Relaxed surfaces of Ra2GeO4 (Pbam)

Miller indices refer to the conventional cell with roughly a = 7.8 Å, b = 22.0 Å, c = 6.0 Å. A slab's termination, or an adsorbate's site, needn't be the most stable one. Unless it was free, the lattice is the bulk crystal's, which may come from another functional.

A (010) slab (8 Ge, 32 O and 16 Ra atoms), relaxed in r2SCAN:
56
Lattice="5.9708 0 0 0 7.8564 0 0 0 36.6578" pbc="T T F"
Ra 2.985 1.828 8.207
O 1.46 7.632 8.837
O 4.511 7.632 8.837
O 0 2.266 9.193
O 2.985 4.3 9.153
Ra 0 5.053 9.275
Ge 0 0.519 9.456
Ge 2.985 3.966 10.88
O 0 0.001 11.169
O 2.985 2.223 11.163
Ra 2.985 7.355 11.206
O 1.557 4.727 11.601
O 4.414 4.727 11.601
Ra 0 2.413 12.331
Ra 0 6.344 13.441
O 1.553 0.838 14.189
O 4.418 0.838 14.189
Ra 2.985 3.502 14.515
O 2.985 6.212 14.476
O 0 3.997 14.606
Ge 2.985 0.062 14.882
Ge 0 4.321 16.364
Ra 0 1.008 16.459
O 2.985 0.372 16.631
O 0 6.03 16.812
O 1.466 3.473 16.856
O 4.504 3.473 16.856
Ra 2.985 5.695 17.81
Ra 2.985 2.161 18.848
O 0 1.826 19.846
O 1.466 4.383 19.802
O 4.504 4.383 19.802
O 2.985 7.485 20.027
Ra 0 6.848 20.199
Ge 0 3.536 20.294
Ge 2.985 7.794 21.775
O 0 3.86 22.052
Ra 2.985 4.354 22.143
O 2.985 1.645 22.182
O 1.553 7.019 22.469
O 4.418 7.019 22.469
Ra 0 1.513 23.217
Ra 0 5.443 24.327
O 1.557 3.129 25.057
O 4.414 3.129 25.057
O 0 -0.001 25.489
Ra 2.985 0.502 25.452
O 2.985 5.633 25.495
Ge 2.985 3.89 25.778
Ge 0 7.338 27.202
Ra 0 2.804 27.383
O 2.985 3.557 27.504
O 0 5.591 27.465
O 1.46 0.224 27.821
O 4.511 0.224 27.821
Ra 2.985 6.029 28.451

A (111) slab (24 Ge, 96 O and 48 Ra atoms), relaxed in r2SCAN with the first 60 atoms held:
168
Lattice="9.8679 0 0 3.6128 22.2875 0 0 0 29.5225" pbc="T T F"
Ra 5.449 11.565 12.236
Ra 4.316 15.775 12.274
O 1.129 2.668 12.614
Ra 8.194 3.471 12.604
Ra 7.061 7.681 12.642
Ra 4.119 2.269 13.01
O 3.15 5.56 12.975
O 9.911 7.978 13.04
O 4.577 19.072 13.197
O 5.992 5.215 13.267
Ra 0.321 0.16 13.433
Ra 2.726 8.889 13.371
Ra 11.518 13.306 13.499
O 7.5 19.005 13.572
Ra 9.466 21.045 13.593
O 6.784 22.012 13.671
O 7.704 10.848 13.834
O 6.175 16.633 13.907
O 9.463 5.464 14.026
O 4.641 13.503 14.025
Ge 11.131 16.911 13.985
Ge 4.507 5.749 14.071
Ge 5.934 18.393 14.104
O 10.627 10.752 14.203
O 10.891 18.659 14.18
Ra 7.443 14.229 14.369
O 9.646 16.091 14.494
O 6.278 1.948 14.619
Ge 9.704 7.145 14.581
O 4.746 7.419 14.622
O 4.151 10.813 14.9
Ge 9.061 11.086 14.941
O 12.487 16.283 14.903
O 9.119 2.141 15.028
Ra 1.454 4.002 15.153
O 8.138 7.48 15.32
O 11.487 21.86 15.342
Ge 6.576 22.126 15.419
Ge 7.634 1.32 15.537
O 4.257 4.728 15.497
Ge 4.391 12.483 15.451
O 9.302 12.768 15.496
O 2.722 1.598 15.615
O 11.061 7.384 15.689
O 5.726 18.508 15.852
Ra 12.912 19.474 15.93
Ra 7.247 4.926 16.023
O 5.01 21.514 15.951
Ra 8.576 18.072 16.089
Ra 6.171 9.343 16.151
O 2.906 13.017 16.256
O 7.933 21.447 16.326
O 8.854 10.254 16.483
O 5.747 12.671 16.548
Ra 4.778 15.963 16.512
Ra 1.836 10.551 16.88
Ra 10.571 14.761 16.918
O 7.768 15.564 16.908
Ra 4.581 2.457 17.249
Ra 3.449 6.667 17.287
O 4.714 3.357 7.991
Ra 7.212 3.555 8.185
Ra 2.303 4.374 8.155
Ra 10.785 9.124 8.265
O 3.527 8.79 8.375
O 6.853 6.277 8.472
O 9.841 6.438 8.659
Ra 4.161 0.875 8.771
Ra 6.019 9.681 8.83
O 8.158 20.34 8.947
O 6.87 0.934 9.004
Ra 5.403 14.263 9.013
O 3.806 16.639 8.996
Ra 12.828 21.963 9.055
O 11.303 11.587 9.286
O 8.167 14.388 9.349
O 11.131 20.119 9.273
Ge 8.263 6.766 9.382
O 9.669 17.68 9.421
O 4.454 11.782 9.548
Ra 10.736 15.305 9.495
Ge 4.796 17.928 9.497
O 4.41 19.578 9.527
O 3.092 6.281 9.621
Ge 9.525 19.446 9.559
O 9.999 2.922 9.796
O 8.283 8.514 9.809
Ge 3.386 7.996 9.927
Ge 2.825 12.107 10.205
O 2.909 2.987 10.388
O 7.553 11.7 10.385
O 2.973 13.881 10.487
O 6.033 17.397 10.538
Ra 5.158 5.091 10.576
O 1.487 0.496 10.707
O 1.883 8.506 10.704
Ge 6.642 0.982 10.764
Ge 7.969 13.38 10.765
Ge 1.365 2.266 10.87
O 8.059 5.854 10.923
O 4.819 8.303 10.938
O 6.366 2.724 10.975
O 5.105 0.315 11.304
Ra 6.659 20.48 11.269
Ra 0.957 5.9 11.404
O 9.367 19.511 11.376
Ra 9.731 10.438 11.533
O 6.467 14.039 11.543
Ra 12.044 19.1 11.535
O 8.025 0.296 11.619
O 2.697 11.418 11.844
Ra 8.399 17.013 11.837
O 9.313 13.552 11.886
O 11.411 16.559 12.253
O 7.354 1.673 17.269
O 9.452 4.68 17.637
Ra 0.498 1.219 17.686
O 6.2 6.814 17.678
O 10.74 17.936 17.903
O 2.431 4.193 17.979
Ra 9.034 7.793 17.989
Ra 10.334 21.419 17.988
Ra 7.94 12.331 18.118
O 13.01 21.008 18.146
O 3.793 17.916 18.219
Ra 5.851 20.039 18.254
O 2.531 15.508 18.547
O 4.078 9.929 18.584
O 10.706 12.378 18.599
Ge 7.532 15.965 18.653
Ge 0.928 4.852 18.758
O 7.014 9.726 18.818
Ge 12.123 17.249 18.759
O 7.41 17.735 18.815
Ra 3.74 13.14 18.946
O 2.864 0.835 18.984
O 5.925 4.351 19.035
O 1.344 6.531 19.137
O 5.988 15.245 19.135
Ge 6.072 6.125 19.318
Ge 5.511 10.236 19.596
O 10.482 9.717 19.713
O 8.766 15.31 19.727
O 5.805 11.951 19.902
Ge 4.101 0.303 20.026
Ra 8.029 2.927 20.027
O 4.443 6.45 19.975
O 8.1 20.942 19.995
Ge 12.853 21.073 19.963
O 9.096 0.552 20.101
Ge 10.502 11.465 20.141
O 0.73 3.844 20.174
O 7.462 6.645 20.236
O 11.247 20.4 20.249
O 5.091 1.593 20.527
Ra 3.495 3.968 20.51
O 11.895 17.297 20.518
Ra 9.55 18.557 20.467
O 4.352 20.18 20.576
Ra 2.878 8.55 20.692
Ra 4.736 17.356 20.752
O 8.924 11.794 20.863
O 5.37 9.442 21.147
O 2.044 11.955 21.05
Ra 7.98 9.107 21.258
Ra 11.553 14.677 21.338
Ra 6.594 13.858 21.368
O 4.183 14.875 21.532

A (120) slab (16 Ge, 64 O and 32 Ra atoms), relaxed in r2SCAN with the first 50 atoms held:
112
Lattice="5.9708 0 0 0 26.852 0 0 0 28.5" pbc="T T F"
O 0 0.512 11.899
O 2.985 7.413 11.998
O 0 16.754 11.989
Ra 0 19.511 11.964
Ra 2.985 26.372 12.192
Ge 2.985 3.195 12.298
Ra 2.985 17.135 12.347
O 1.466 23.983 12.295
O 4.505 23.983 12.295
O 2.985 10.344 12.355
O 1.552 4.211 12.521
O 4.419 4.211 12.521
Ra 2.985 13.18 12.516
Ra 0 6.636 12.729
Ge 0 15.148 12.774
Ra 0 10.582 12.971
Ge 2.985 8.749 13.135
O 0 21.84 13.163
O 2.985 1.953 13.566
Ra 2.985 22.06 13.638
O 1.466 15.255 13.749
O 4.505 15.255 13.749
Ra 0 2.462 13.986
O 1.552 8.641 14.169
O 4.419 8.641 14.169
O 1.552 18.943 14.331
O 4.419 18.943 14.331
Ra 0 25.122 14.514
O 1.466 12.329 14.751
O 4.505 12.329 14.751
Ra 2.985 5.524 14.862
O 2.985 25.63 14.934
O 0 5.744 15.337
Ge 2.985 18.835 15.365
Ra 0 17.002 15.529
Ge 0 12.436 15.726
Ra 0 20.948 15.771
Ra 2.985 14.404 15.984
O 1.552 23.373 15.979
O 4.419 23.373 15.979
O 2.985 17.24 16.144
O 1.466 3.601 16.205
O 4.505 3.601 16.205
Ra 2.985 10.449 16.153
Ge 2.985 24.388 16.202
Ra 2.985 1.212 16.308
Ra 0 8.073 16.536
O 0 10.83 16.511
O 2.985 20.171 16.502
O 0 0.22 16.601
O 1.48 14.532 8.303
O 4.491 14.532 8.303
Ra 0 20.778 8.287
O 2.985 21.221 8.503
Ra 2.985 0.893 8.606
O 1.521 7.963 8.585
O 4.45 7.963 8.585
O 0 1.304 9.013
Ge 2.985 14.294 9.147
Ra 0 12.671 9.191
Ra 0 16.515 9.294
Ge 0 7.839 9.407
O 1.493 19.029 9.604
O 4.478 19.029 9.604
Ra 2.985 6.139 9.697
Ra 2.985 9.869 9.717
O 2.985 12.564 9.699
Ge 2.985 19.952 9.756
O 1.528 25.987 9.842
O 4.443 25.987 9.842
Ra 2.985 23.48 9.969
O 0 6.131 10.057
Ge 0 26.796 10.184
O 0 22.444 10.266
Ra 0 3.506 10.369
O 2.985 2.605 10.619
O 2.985 15.348 10.559
O 0 9.047 10.72
O 2.985 20.726 11.356
O 0 13.734 11.694
Ge 0 23.08 11.902
Ge 0 4.504 16.598
O 0 13.85 16.806
O 2.985 6.858 17.144
O 0 18.537 17.78
O 2.985 12.236 17.941
O 2.985 24.978 17.881
Ra 0 24.077 18.131
O 0 5.14 18.234
Ge 0 0.788 18.316
O 0 21.452 18.443
Ra 2.985 4.104 18.531
O 1.528 1.597 18.658
O 4.443 1.597 18.658
Ge 2.985 7.632 18.744
O 2.985 15.02 18.801
Ra 2.985 17.715 18.783
Ra 2.985 21.445 18.803
O 1.493 8.555 18.896
O 4.478 8.555 18.896
Ge 0 19.745 19.093
Ra 0 11.069 19.206
Ra 0 14.912 19.309
Ge 2.985 13.29 19.353
O 0 26.28 19.487
O 1.521 19.621 19.915
O 4.45 19.621 19.915
Ra 2.985 26.691 19.894
O 2.985 6.362 19.997
Ra 0 6.806 20.213
O 1.48 13.052 20.197
O 4.491 13.052 20.197

A (021) slab (24 Ge, 96 O and 48 Ra atoms), relaxed in r2SCAN with the first 72 atoms held:
168
Lattice="7.8564 0 0 0 24.8342 0 0 0 31.1272" pbc="T T F"
O 0.848 0.929 12.217
O 3.08 13.346 12.217
O 4.378 7.267 12.324
O 7.407 19.684 12.324
Ra 5.693 4.785 12.697
Ra 1.493 10.982 12.69
Ra 6.092 17.202 12.697
Ra 2.436 23.399 12.69
Ra 2.164 5.694 13.195
Ra 5.421 11.914 13.201
Ra 1.764 18.111 13.195
Ra 6.364 24.331 13.201
O 3.478 3.212 13.567
O 0.45 15.629 13.567
O 7.008 9.55 13.675
O 4.777 21.967 13.675
O 4.029 0.538 13.772
O 7.482 6.719 13.758
O 7.756 12.955 13.772
O 4.302 19.136 13.758
Ge 4.332 2.082 14.619
Ge 7.784 8.253 14.599
Ge 7.453 14.499 14.619
Ge 4.001 20.67 14.599
Ra 1.013 2.178 14.672
Ra 2.915 14.595 14.672
O 6.036 2.494 14.845
O 1.631 8.619 14.799
Ra 4.342 8.592 14.785
O 5.749 14.911 14.845
O 2.297 21.036 14.799
Ra 7.443 21.009 14.785
O 3.08 11.854 14.938
O 0.848 24.271 14.938
O 4.378 5.805 14.99
O 7.407 18.222 14.99
O 3.478 1.802 16.137
O 0.45 14.219 16.137
O 7.008 8.171 16.189
O 4.777 20.588 16.189
O 1.82 5.114 16.282
Ra 0.413 11.432 16.342
O 5.559 11.406 16.328
O 2.108 17.531 16.282
Ra 3.515 23.849 16.342
O 6.225 23.823 16.328
Ra 6.844 5.43 16.455
Ge 3.525 5.525 16.508
Ge 3.855 11.772 16.529
Ra 4.941 17.847 16.455
Ge 0.404 17.943 16.508
Ge 0.073 24.189 16.529
O 0.374 0.888 17.37
O 3.828 7.07 17.355
O 3.554 13.305 17.37
O 0.101 19.487 17.355
O 3.08 10.475 17.452
O 0.848 22.892 17.452
O 4.378 4.396 17.56
O 7.407 16.813 17.56
Ra 5.693 1.914 17.932
Ra 1.493 8.111 17.926
Ra 6.092 14.331 17.932
Ra 2.436 20.528 17.926
Ra 2.164 2.823 18.43
Ra 5.421 9.043 18.437
Ra 1.764 15.24 18.43
Ra 6.364 21.46 18.437
O 3.478 0.341 18.803
O 0.45 12.758 18.803
O 7.008 6.678 18.91
O 4.777 19.096 18.91
Ra 6.028 2.171 8.162
Ra 2.251 8.44 8.245
Ra 5.757 14.588 8.162
Ra 1.677 20.857 8.245
O 3.136 6.038 8.476
O 6.73 12.27 8.507
O 0.792 18.455 8.476
O 5.055 24.687 8.507
O 3.97 3.335 8.648
O 7.815 15.752 8.648
O 7.746 9.451 8.713
O 4.038 21.868 8.713
Ge 4.196 4.944 9.373
Ge 7.736 11.085 9.362
Ge 7.589 17.361 9.373
Ge 4.049 23.502 9.362
O 0.561 2.28 9.644
Ra 0.919 4.902 9.575
O 5.934 5.203 9.621
O 3.368 14.697 9.644
Ra 3.009 17.319 9.575
O 5.851 17.62 9.621
O 1.556 11.548 9.703
O 2.372 23.965 9.703
O 4.277 8.84 9.777
Ra 4.262 11.543 9.813
O 7.507 21.257 9.777
Ra 7.523 23.96 9.813
O 3.349 4.668 10.924
O 0.579 17.086 10.924
Ra 3.382 1.835 10.99
O 1.828 7.98 11.029
O 6.907 10.994 10.957
Ra 0.546 14.252 10.99
O 2.1 20.397 11.029
O 4.877 23.411 10.957
Ra 6.812 8.297 11.077
Ra 4.973 20.714 11.077
O 6.14 1.747 11.162
O 5.644 14.164 11.162
Ge 7.829 2.19 11.313
Ge 3.517 8.417 11.321
Ge 3.956 14.607 11.313
Ge 0.412 20.834 11.321
O 0.332 3.741 12.088
O 3.596 16.158 12.088
O 3.814 9.949 12.183
O 0.114 22.366 12.183
O 7.742 10.075 18.944
O 4.042 22.492 18.944
O 7.525 3.867 19.039
O 4.26 16.284 19.039
Ge 0.028 5.417 19.815
Ge 7.445 11.607 19.806
Ge 3.9 17.834 19.815
Ge 4.34 24.024 19.806
O 1.716 5.861 19.965
O 2.212 18.278 19.965
Ra 4.475 5.772 20.138
Ra 2.884 11.727 20.05
O 5.757 12.045 20.098
Ra 7.31 18.19 20.138
Ra 1.044 24.144 20.05
O 6.028 24.462 20.098
O 4.508 2.939 20.203
O 2.979 9.031 20.17
O 7.277 15.356 20.203
O 0.949 21.448 20.17
Ra 0.334 8.482 21.314
O 0.349 11.185 21.35
Ra 3.594 20.899 21.314
O 3.579 23.602 21.35
O 5.485 8.477 21.424
O 6.3 20.894 21.424
O 1.922 2.405 21.507
O 7.296 5.328 21.483
O 2.006 14.822 21.507
O 4.489 17.745 21.483
Ra 6.937 2.705 21.552
Ra 4.848 15.122 21.552
Ge 3.661 2.664 21.754
Ge 3.807 8.94 21.765
Ge 0.268 15.081 21.754
Ge 0.121 21.357 21.765
O 3.818 10.573 22.415
O 0.11 22.991 22.415
O 3.887 4.273 22.479
O 0.042 16.69 22.479
O 2.802 7.754 22.62
O 1.126 20.172 22.62
O 4.72 1.57 22.651
O 7.064 13.987 22.651
Ra 6.179 11.584 22.883
Ra 5.606 24.002 22.883
Ra 1.828 5.437 22.965
Ra 2.1 17.854 22.965

A (111) slab (24 Ge, 96 O and 48 Ra atoms), relaxed in r2SCAN with the first 72 atoms held:
168
Lattice="9.8679 0 0 3.6128 22.2875 0 0 0 30.9957" pbc="T T F"
O 2.906 13.017 12.348
O 7.933 21.447 12.418
O 8.854 10.254 12.575
O 5.747 12.671 12.64
Ra 4.778 15.963 12.604
Ra 1.836 10.551 12.972
Ra 10.571 14.761 13.01
O 7.768 15.564 13
Ra 4.581 2.457 13.341
O 7.384 1.654 13.351
Ra 3.449 6.667 13.379
Ra 0.507 1.255 13.747
O 9.405 4.547 13.712
O 6.298 6.964 13.776
O 10.832 18.058 13.933
O 2.379 4.201 14.003
Ra 8.981 7.875 14.108
Ra 7.905 12.292 14.236
Ra 10.189 21.434 14.17
O 3.887 17.992 14.308
Ra 5.853 20.031 14.329
O 13.039 20.998 14.407
O 4.092 9.834 14.571
O 2.562 15.619 14.644
Ge 7.518 15.897 14.722
O 5.85 4.45 14.763
Ge 0.894 4.735 14.808
O 10.896 12.49 14.762
Ge 12.189 17.379 14.84
O 7.015 9.738 14.939
O 7.278 17.645 14.917
Ra 3.831 13.216 15.106
O 6.033 15.077 15.231
Ge 6.091 6.131 15.318
O 2.665 0.935 15.356
O 1.134 6.405 15.359
O 10.406 9.799 15.637
O 8.875 15.269 15.64
Ge 5.448 10.072 15.678
O 5.506 1.127 15.765
Ra 7.709 2.988 15.89
O 4.525 6.466 16.056
O 7.874 20.846 16.079
O 0.644 3.714 16.234
Ge 10.646 11.469 16.188
O 5.69 11.754 16.233
Ge 12.831 21.112 16.155
Ge 4.021 0.306 16.274
O 8.977 0.584 16.352
O 7.448 6.37 16.425
O 11.981 17.494 16.588
Ra 9.299 18.46 16.666
O 11.265 20.5 16.687
Ra 3.634 3.912 16.76
Ra 4.963 17.058 16.826
Ra 2.559 8.329 16.888
O 9.161 12.003 16.992
O 4.32 20.433 17.063
O 5.241 9.24 17.219
Ra 11.033 14.949 17.249
O 2.134 11.657 17.284
Ra 8.091 9.537 17.617
O 4.155 14.55 17.645
Ra 6.958 13.747 17.655
O 3.771 0.64 17.995
Ra 0.968 1.443 17.985
Ra 9.704 5.653 18.023
Ra 6.762 0.241 18.391
O 5.792 3.533 18.356
O 2.685 5.95 18.421
O 8.634 3.187 18.648
O 7.219 17.044 18.578
Ra 8.652 17.421 8.259
O 11.257 16.379 8.371
Ra 4.015 16.126 8.679
Ra 7.283 8.113 8.991
O 9.834 7.827 9.178
O 3.117 5.927 9.29
O 6.166 5.838 9.435
O 4.494 18.853 9.389
Ra 2.477 8.58 9.475
O 6.411 16.706 9.524
O 7.551 19.179 9.704
Ra 3.999 22.02 9.666
Ra 11.621 12.975 9.836
O 6.602 22.122 9.843
Ra 9.169 21.487 9.869
O 7.644 11.009 10.038
Ge 11.022 16.843 10.065
Ge 6.02 18.409 10.111
Ge 4.611 6.014 10.196
O 10.546 18.536 10.174
O 10.648 10.702 10.256
O 4.586 13.875 10.252
O 9.549 15.96 10.524
Ra 7.361 14.045 10.602
O 9.694 5.386 10.684
O 6.217 1.583 10.782
Ra 1.871 3.97 10.819
Ge 9.76 7.115 10.792
O 3.95 11.048 10.769
O 4.629 7.7 10.863
Ge 9.078 11.03 11.012
O 12.441 16.401 10.997
O 9.238 1.702 11.063
O 8.15 7.571 11.418
Ge 4.408 12.566 11.492
O 9.455 12.772 11.483
O 11.404 21.637 11.526
Ge 7.665 1.17 11.646
O 4.414 4.89 11.581
Ge 6.508 22.152 11.6
O 11.093 7.738 11.807
Ra 7.367 4.837 11.885
O 5.852 18.282 11.858
O 2.552 1.518 12.025
Ra 12.801 19.356 12.021
O 4.997 21.302 12.018
Ra 6.08 9.387 12.306
Ra 8.591 18.108 12.259
Ra 5.46 6.817 18.689
Ra 6.561 20.384 18.736
O 8.987 14.686 18.97
O 10.155 17.189 18.977
Ra 12.219 19.135 18.975
Ra 4.172 11.366 19.111
O 9.3 20.209 19.138
O 10.314 8.466 19.189
O 7.125 11.314 19.415
Ge 3.875 15.034 19.35
Ge 8.644 16.339 19.396
O 2.084 3.432 19.512
Ge 7.131 3.637 19.504
O 3.748 16.854 19.47
O 3.39 8.633 19.578
O 12.169 14.502 19.933
Ge 2.461 5.174 19.983
O 12.579 22.09 19.999
O 6.91 8.504 20.133
O 7.589 5.156 20.226
Ge 1.78 9.089 20.204
Ra 9.669 12.233 20.176
O 5.322 14.621 20.214
O 1.845 10.818 20.312
Ra 4.178 2.159 20.394
O 1.99 0.244 20.472
O 6.953 2.329 20.744
O 0.892 5.502 20.74
Ge 6.929 10.189 20.8
O 4.607 19.955 20.821
Ge 9.132 20.082 20.884
Ge 4.13 21.648 20.931
O 3.896 5.195 20.957
Ra 5.984 17.004 21.126
Ra 9.786 3.229 21.159
O 8.55 16.369 21.153
Ra 11.153 16.472 21.33
O 7.601 19.312 21.292
Ra 9.063 7.624 21.52
O 8.741 21.786 21.472
O 5.374 10.366 21.561
O 10.658 19.638 21.607
O 8.423 10.277 21.705
O 1.705 8.377 21.818
Ra 4.257 8.091 22.004
Ra 7.524 0.077 22.317
O 3.895 22.113 22.625
Ra 6.5 21.07 22.736

A (201) slab (32 Ge, 128 O and 64 Ra atoms), relaxed in r2SCAN with the first 84 atoms held:
224
Lattice="14.2943 0 0 0 21.7746 0 0 0 28.8787" pbc="T T F"
O 10.488 12.366 12.339
O 3.341 20.296 12.339
Ra 5.138 15.8 12.405
Ra 12.286 16.862 12.405
Ra 1.597 3.824 12.453
Ra 8.744 7.063 12.453
O 1.618 12.575 12.486
O 8.766 20.087 12.486
O 10.635 4.13 12.719
O 3.488 6.758 12.719
O 5.319 12.381 12.679
Ge 1.784 14.324 12.738
Ge 8.931 18.338 12.738
O 12.466 20.281 12.679
O 5.477 1.494 12.919
Ge 9.011 3.437 12.859
Ge 1.864 7.451 12.859
O 12.624 9.393 12.919
O 0.16 15.017 12.878
O 7.307 17.645 12.878
O 9.177 1.688 13.111
O 2.03 9.2 13.111
Ra 9.198 14.711 13.144
Ra 2.051 17.95 13.144
Ra 5.657 4.912 13.192
Ra 12.804 5.975 13.192
O 0.307 1.479 13.258
O 7.454 9.408 13.258
Ra 13.068 12.742 13.593
Ra 5.92 19.92 13.593
O 7.949 12.366 14.01
O 0.802 20.296 14.01
Ge 6.255 12.851 14.102
Ge 13.402 19.811 14.102
O 2.72 14.742 14.161
O 9.868 17.92 14.161
Ra 2.794 0.518 14.272
O 8.24 4.13 14.295
O 1.093 6.758 14.295
Ra 9.941 10.369 14.272
O 6.422 14.612 14.355
O 13.569 18.05 14.355
O 13.68 3.725 14.523
O 6.532 7.162 14.523
Ra 3.013 11.406 14.606
O 11.862 15.017 14.583
O 4.714 17.645 14.583
Ra 10.16 21.256 14.606
O 3.087 3.855 14.718
O 10.234 7.033 14.718
Ge 13.846 1.964 14.777
Ge 6.699 8.924 14.777
O 12.153 1.479 14.869
O 5.005 9.408 14.869
Ra 7.034 1.854 15.286
Ra 14.181 9.033 15.286
O 5.5 12.366 15.621
O 12.647 20.296 15.621
Ra 10.903 3.824 15.735
Ra 3.756 7.063 15.735
Ra 0.15 15.8 15.686
Ra 7.297 16.862 15.686
O 10.925 12.575 15.768
O 3.777 20.087 15.768
O 5.647 4.13 16.001
O 12.794 6.758 16.001
O 0.33 12.381 15.96
Ge 11.09 14.324 16.019
Ge 3.943 18.338 16.019
O 7.478 20.281 15.96
Ge 4.023 3.437 16.141
Ge 11.17 7.451 16.141
O 0.488 1.494 16.2
O 7.636 9.393 16.2
O 9.466 15.017 16.159
O 2.319 17.645 16.159
O 4.189 1.688 16.393
O 11.336 9.2 16.393
Ra 4.21 14.711 16.426
Ra 11.357 17.95 16.426
O 9.613 1.479 16.54
Ra 0.669 4.912 16.474
Ra 7.816 5.975 16.474
O 2.466 9.408 16.54
O 9.644 3.429 8.048
O 2.497 7.458 8.048
Ra 13.316 11.539 8.218
Ra 6.168 21.123 8.218
O 7.857 1.319 8.325
O 0.71 9.568 8.325
O 7.579 15.585 8.419
O 0.432 17.077 8.419
Ge 9.468 1.833 8.548
O 13.084 4.483 8.542
O 5.937 6.405 8.542
Ge 2.32 9.054 8.548
Ra 2.459 1.507 8.978
Ra 9.606 9.381 8.978
O 1.048 12.733 9.017
O 8.195 19.929 9.017
Ra 10.069 15.799 9.101
Ra 2.922 16.863 9.101
Ra 6.831 3.939 9.153
Ra 13.979 6.948 9.153
O 6.351 12.819 9.238
O 13.498 19.843 9.238
O 10.427 12.13 9.381
O 3.28 20.532 9.381
Ge 6.658 14.523 9.467
Ge 13.805 18.139 9.467
Ge 14.093 3.588 9.649
O 1.502 4.134 9.559
O 8.649 6.753 9.559
Ge 6.945 7.299 9.649
O 10.384 1.04 9.744
O 3.237 9.847 9.744
O 5.046 15.275 9.676
O 12.193 17.387 9.676
O 14.22 1.824 9.785
O 7.073 9.063 9.785
O 5.346 1.445 9.885
Ra 10.738 4.932 9.931
Ra 3.591 5.955 9.931
O 12.493 9.442 9.885
Ra 3.641 12.789 9.959
Ra 14.187 14.776 10.023
Ra 7.04 17.886 10.023
Ra 10.789 19.873 9.959
O 12.949 12.335 10.808
Ge 11.229 12.758 10.804
Ge 4.082 19.904 10.804
O 5.801 20.327 10.808
O 11.335 14.542 10.906
O 4.188 18.12 10.906
O 7.549 14.652 11.04
O 0.401 18.01 11.04
O 4.573 3.732 11.113
O 11.72 7.155 11.113
Ra 7.782 0.424 11.163
O 13.396 4.114 11.224
O 6.249 6.773 11.224
Ra 0.635 10.464 11.163
Ra 7.749 11.672 11.229
Ra 0.602 20.99 11.229
O 2.488 15.054 11.277
O 9.635 17.608 11.277
Ge 4.63 1.975 11.424
O 8.132 3.774 11.378
O 0.985 7.113 11.378
Ge 11.778 8.913 11.424
O 2.92 1.531 11.529
O 10.067 9.356 11.529
Ra 12.129 1.832 11.997
Ra 4.982 9.055 11.997
Ra 7.972 12.719 16.881
Ra 0.825 19.942 16.881
O 2.887 12.418 17.349
O 10.034 20.244 17.349
Ge 1.177 12.862 17.455
O 11.969 14.661 17.501
O 4.822 18.001 17.501
Ge 8.324 19.8 17.455
Ra 12.352 0.784 17.65
O 3.319 4.167 17.602
O 10.466 6.721 17.602
Ra 5.205 10.103 17.65
Ra 12.319 11.311 17.716
O 6.706 15.002 17.655
O 13.853 17.66 17.655
Ra 5.172 21.351 17.716
O 12.553 3.765 17.839
O 5.405 7.123 17.839
O 1.234 14.62 17.766
O 8.381 18.042 17.766
O 8.766 3.654 17.973
O 1.619 7.233 17.973
O 7.153 1.447 18.071
Ge 8.872 1.871 18.075
Ge 1.725 9.017 18.075
O 0.006 9.44 18.071
Ra 2.166 1.902 18.92
Ra 5.914 3.888 18.855
Ra 13.061 6.999 18.855
Ra 9.313 8.986 18.92
Ra 9.363 15.819 18.948
Ra 2.216 16.843 18.948
O 0.461 12.332 18.994
O 7.608 20.33 18.994
O 9.717 11.928 19.135
O 5.881 12.712 19.093
O 13.028 19.95 19.093
O 2.57 20.734 19.135
O 0.761 4.387 19.203
O 7.908 6.5 19.203
Ge 6.009 14.475 19.23
Ge 13.156 18.187 19.23
O 4.305 15.021 19.32
O 11.452 17.641 19.32
Ge 13.443 3.635 19.412
Ge 6.296 7.252 19.412
O 9.674 1.243 19.498
O 2.527 9.644 19.498
O 13.75 1.931 19.641
O 6.603 8.956 19.641
Ra 13.27 14.827 19.726
Ra 6.123 17.835 19.726
Ra 10.032 4.912 19.777
Ra 2.885 5.976 19.777
O 4.759 1.845 19.862
O 11.906 9.042 19.862
Ra 3.348 12.394 19.901
Ra 10.495 20.268 19.901
Ge 10.634 12.72 20.331
O 7.017 15.37 20.337
O 14.164 17.292 20.337
Ge 3.487 19.942 20.331
O 12.522 4.697 20.46
O 5.375 6.19 20.46
O 12.244 12.206 20.554
O 5.097 20.456 20.554
Ra 6.786 0.651 20.661
Ra 13.933 10.236 20.661
O 10.457 14.316 20.831
O 3.31 18.346 20.831
